Relaxed surfaces of GdHg5 (P-62m)

Miller indices refer to the conventional cell with roughly a = 5.7 Å, c = 5.0 Å. A slab's termination, or an adsorbate's site, needn't be the most stable one. Unless it was free, the lattice is the bulk crystal's, which may come from another functional.

A (10-10) slab (4 Gd and 20 Hg atoms), relaxed in r2SCAN:
24
Lattice="5.0444 0 0 0 5.7677 0 0 0 33.6327" pbc="T T F"
Hg 2.522 4.867 7.719
Hg 0 3.186 7.922
Hg 2.522 1.96 9.099
Gd 0 0.188 9.552
Hg 2.522 4.755 11.029
Hg 0 2.968 11.109
Hg 2.522 1.835 12.589
Hg 0 5.705 12.795
Hg 2.522 4.707 14.339
Gd 0 2.77 14.37
Hg 2.522 1.758 15.999
Hg 0 5.668 15.999
Hg 0 2.785 17.631
Hg 2.522 4.642 17.634
Hg 2.522 1.824 19.293
Gd 0 5.655 19.261
Hg 0 2.823 20.836
Hg 2.522 4.72 21.042
Hg 0 0.084 22.522
Hg 2.522 1.872 22.601
Gd 0 3.072 24.079
Hg 2.522 4.844 24.534
Hg 0 0.302 25.709
Hg 2.522 1.983 25.911

A (11-20) slab (4 Gd and 20 Hg atoms, net moment 0.1 μB), relaxed in r2SCAN with the first 12 atoms held:
24
Lattice="5.0444 0 0 0 9.9216 0 0 0 25.0229" pbc="T T F"
Hg 2.522 1.685 10.574
Hg 2.522 4.961 10.619
Hg 2.522 8.236 10.574
Gd 0 0 11.558
Hg 0 3.318 11.565
Hg 0 6.604 11.565
Hg 2.522 0 13.503
Hg 2.522 3.276 13.458
Hg 2.522 6.646 13.458
Hg 0 1.643 14.449
Gd 0 4.961 14.442
Hg 0 8.279 14.449
Hg 2.522 0 7.312
Hg 2.522 3.225 7.707
Hg 2.522 6.696 7.707
Hg 0 1.603 8.575
Hg 0 8.319 8.575
Gd 0 4.961 8.792
Hg 2.522 4.961 16.467
Hg 2.522 1.771 16.773
Hg 2.522 8.151 16.773
Gd 0 0 16.967
Hg 0 3.289 17.298
Hg 0 6.632 17.298

A (0001) slab (6 Gd and 30 Hg atoms), relaxed in r2SCAN:
36
Lattice="5.7677 0 0 0 9.9216 0 0 0 30.5132" pbc="T T F"
Hg 1.555 5.78 7.342
Hg 5.752 8.464 7.495
Hg 4.475 5.307 7.61
Hg 2.875 1.664 9.909
Hg 0.005 3.278 9.91
Hg 2.882 8.31 9.943
Gd 5.753 0.037 10.265
Gd 2.863 4.96 10.286
Hg 0.008 6.637 10.29
Hg 1.961 0.021 12.677
Hg 4.723 1.751 12.664
Hg 1.843 3.236 12.68
Hg 4.845 4.934 12.709
Hg 1.947 6.703 12.72
Hg 4.737 8.294 12.707
Hg 5.754 3.335 15.249
Hg 5.756 6.633 15.234
Gd 5.74 0.024 15.258
Hg 2.872 1.669 15.282
Gd 2.857 4.984 15.256
Hg 2.87 8.293 15.266
Hg 4.832 1.746 17.794
Hg 1.853 3.331 17.808
Hg 4.844 4.985 17.839
Hg 4.728 8.201 17.834
Hg 1.96 9.89 17.806
Hg 1.84 6.708 17.851
Gd 5.747 0.004 20.229
Hg 2.893 1.673 20.223
Gd 2.868 4.996 20.251
Hg 5.766 3.353 20.574
Hg 5.759 6.629 20.603
Hg 2.89 8.235 20.603
Hg 1.598 0.347 22.901
Hg 2.86 3.501 23.023
Hg 4.445 0.819 23.176

A (11-21) slab (10 Gd and 50 Hg atoms), relaxed in r2SCAN with the first 12 atoms held:
60
Lattice="9.9216 0 0 0 11.6211 0 0 0 25.8306" pbc="T T F"
Gd 0 1.516 12.697
Hg 3.318 1.512 12.703
Hg 6.604 1.512 12.703
Hg 1.643 7.323 12.703
Gd 4.961 7.326 12.697
Hg 8.279 7.323 12.703
Hg 1.685 4.194 13.094
Hg 4.961 4.172 13.133
Hg 8.236 4.194 13.094
Hg 0 9.982 13.133
Hg 3.276 10.005 13.094
Hg 6.646 10.005 13.094
Hg 0 1.144 7.394
Hg 4.961 6.954 7.394
Hg 3.34 4.245 7.659
Hg 6.581 4.245 7.659
Hg 1.62 10.055 7.659
Hg 8.301 10.055 7.659
Hg 3.259 1.077 7.939
Hg 6.663 1.077 7.939
Hg 1.702 6.888 7.939
Hg 8.22 6.888 7.939
Gd 0 4.221 8.043
Gd 4.961 10.032 8.043
Gd 4.961 2.834 10.118
Gd 0 8.645 10.118
Hg 1.656 2.738 10.22
Hg 8.265 2.738 10.22
Hg 3.305 8.548 10.22
Hg 6.617 8.548 10.22
Hg 3.294 5.499 10.601
Hg 6.628 5.499 10.601
Hg 1.667 11.31 10.601
Hg 8.254 11.31 10.601
Hg 0 5.542 10.738
Hg 4.961 11.352 10.738
Gd 4.961 0.116 15.133
Hg 1.725 0.229 15.15
Hg 8.197 0.229 15.15
Gd 0 5.926 15.133
Hg 3.236 6.04 15.15
Hg 6.686 6.04 15.15
Hg 0 2.807 15.719
Hg 3.308 2.844 15.665
Hg 6.613 2.844 15.665
Hg 4.961 8.617 15.719
Hg 1.653 8.655 15.665
Hg 8.269 8.655 15.665
Gd 4.961 4.848 17.459
Gd 0 10.659 17.459
Hg 1.645 4.706 17.76
Hg 8.277 4.706 17.76
Hg 3.316 10.517 17.76
Hg 6.605 10.517 17.76
Hg 1.695 1.636 18.418
Hg 8.227 1.636 18.418
Hg 4.961 1.729 18.36
Hg 3.266 7.447 18.418
Hg 6.656 7.447 18.418
Hg 0 7.54 18.36

A (21-30) slab (6 Gd and 30 Hg atoms, net moment 0.3 μB), relaxed in r2SCAN with the first 14 atoms held:
36
Lattice="5.0444 0 0 0 15.2153 0 0 0 26.6808" pbc="T T F"
Hg 2.522 0.427 11.469
Hg 0 5.494 11.451
Hg 2.522 3.678 12.042
Gd 0 8.747 12.081
Hg 2.522 6.902 12.717
Hg 0 12.01 12.721
Hg 0 0.073 13.332
Hg 2.522 10.221 13.349
Hg 2.522 13.472 13.923
Gd 0 3.326 13.962
Hg 2.522 1.481 14.598
Hg 0 6.589 14.601
Hg 2.522 4.8 15.23
Hg 0 9.867 15.212
Hg 0 0.966 8.012
Hg 2.522 2.544 8.031
Hg 2.522 14.53 8.32
Gd 0 4.201 8.773
Hg 0 7.541 8.998
Hg 2.522 5.936 9.128
Hg 0 10.837 9.531
Hg 2.522 9.003 10.056
Gd 0 14.019 10.322
Hg 2.522 12.173 10.633
Hg 0 2.066 10.94
Hg 2.522 8.136 15.835
Gd 0 13.246 15.805
Hg 0 1.24 16.597
Hg 2.522 11.519 16.669
Hg 0 4.21 17.148
Hg 2.522 14.779 17.176
Gd 0 7.453 17.577
Hg 0 10.591 18.237
Hg 2.522 5.625 18.328
Hg 2.522 2.474 18.355
Hg 2.522 9.003 18.933
